Relaxed point defects in V3GaC2 (P63/mmc)

Each is one defect in a periodic cell, named by the atoms that it adds and removes. Nearby atoms may have rearranged, and its site needn't be the most stable one. Unless it was free, the lattice is the bulk crystal's, which may come from another functional.

One interstitial Ne atom (C36Ga18NeV54), relaxed in r2SCAN with the lattice free:
109
Lattice="4.3966 7.6153 0 4.3967 -7.6154 0 0 0 -17.6679" pbc="T T T"
V 2.931 -5.071 -17.663
V 1.467 -2.535 -17.663
V 4.402 -2.531 -17.659
V 7.325 -2.531 -17.659
V 5.863 0 -17.659
V 4.399 2.544 -17.663
V 5.863 -5.059 -17.634
V 2.944 -0.002 -17.634
V 8.783 -0.002 -17.634
C 4.398 -4.223 -16.421
C 2.935 -1.688 -16.421
C 5.863 -1.688 -16.427
C 4.4 0.849 -16.421
C 7.327 0.849 -16.421
C 1.467 0.851 -16.409
C 2.931 3.392 -16.421
C 5.863 3.389 -16.426
C 4.395 5.927 -16.421
V 4.396 -5.917 -15.362
V 2.93 -3.381 -15.373
V 5.863 -3.378 -15.365
V 1.467 -0.844 -15.362
V 4.399 -0.842 -15.365
V 7.327 -0.842 -15.365
V 2.934 1.698 -15.362
V 5.863 1.699 -15.373
V 4.399 4.234 -15.373
Ga 4.395 -7.612 -13.265
Ga 2.927 -5.069 -13.265
Ga 5.863 -5.069 -13.265
Ga 1.467 -2.539 -13.265
Ga 4.393 -2.536 -13.265
Ga 2.935 0.003 -13.265
Ga 5.863 0.01 -13.265
Ga 4.403 2.546 -13.265
Ga 2.937 5.079 -13.265
V 4.396 -5.917 -11.167
V 2.93 -3.381 -11.157
V 5.863 -3.378 -11.165
V 1.467 -0.844 -11.167
V 4.399 -0.842 -11.165
V 7.327 -0.842 -11.165
V 2.934 1.698 -11.167
V 5.863 1.699 -11.157
V 4.399 4.234 -11.157
C 4.398 -4.223 -10.108
C 2.935 -1.688 -10.108
C 5.863 -1.688 -10.102
C 4.4 0.849 -10.108
C 7.327 0.849 -10.108
C 1.467 0.851 -10.12
C 2.931 3.392 -10.108
C 5.863 3.389 -10.103
C 4.395 5.927 -10.108
V 2.931 -5.071 -8.867
V 5.863 -5.059 -8.895
V 1.467 -2.535 -8.867
V 4.402 -2.531 -8.87
V 7.325 -2.531 -8.87
V 2.944 -0.002 -8.895
V 5.863 0 -8.87
V 8.783 -0.002 -8.895
V 4.399 2.544 -8.867
C 4.397 -5.918 -7.655
C 1.467 -0.842 -7.655
C 2.933 1.697 -7.655
C 2.926 -3.383 -7.639
C 5.863 -3.366 -7.639
C 4.41 -0.848 -7.639
C 7.317 -0.849 -7.639
C 5.863 1.704 -7.639
C 4.404 4.232 -7.639
V 1.467 0.851 -6.698
V 4.398 -4.227 -6.589
V 2.932 -1.687 -6.589
V 4.397 0.851 -6.589
V 7.329 0.851 -6.589
V 2.932 3.389 -6.589
V 5.863 3.389 -6.554
V 4.398 5.928 -6.589
V 5.863 -1.688 -6.528
Ga 2.982 -5.101 -4.431
Ga 5.863 -4.476 -4.431
Ga 4.244 -2.623 -4.431
Ga 1.467 -2.476 -4.431
Ga 3.45 -0.294 -4.431
Ga 8.281 -0.292 -4.431
Ga 5.865 0.181 -4.431
Ne 1.47 0.852 -4.431
Ga 4.347 2.514 -4.431
Ga 3.085 4.994 -4.431
V 4.398 -4.227 -2.272
V 2.932 -1.687 -2.272
V 5.863 -1.688 -2.334
V 4.397 0.851 -2.272
V 7.329 0.851 -2.272
V 2.932 3.389 -2.272
V 5.863 3.389 -2.307
V 4.398 5.928 -2.272
V 1.467 0.851 -2.163
C 4.397 -5.918 -1.207
C 2.926 -3.383 -1.222
C 5.863 -3.366 -1.222
C 1.467 -0.842 -1.207
C 4.41 -0.848 -1.222
C 7.317 -0.849 -1.222
C 2.933 1.697 -1.207
C 5.863 1.704 -1.222
C 4.404 4.232 -1.222
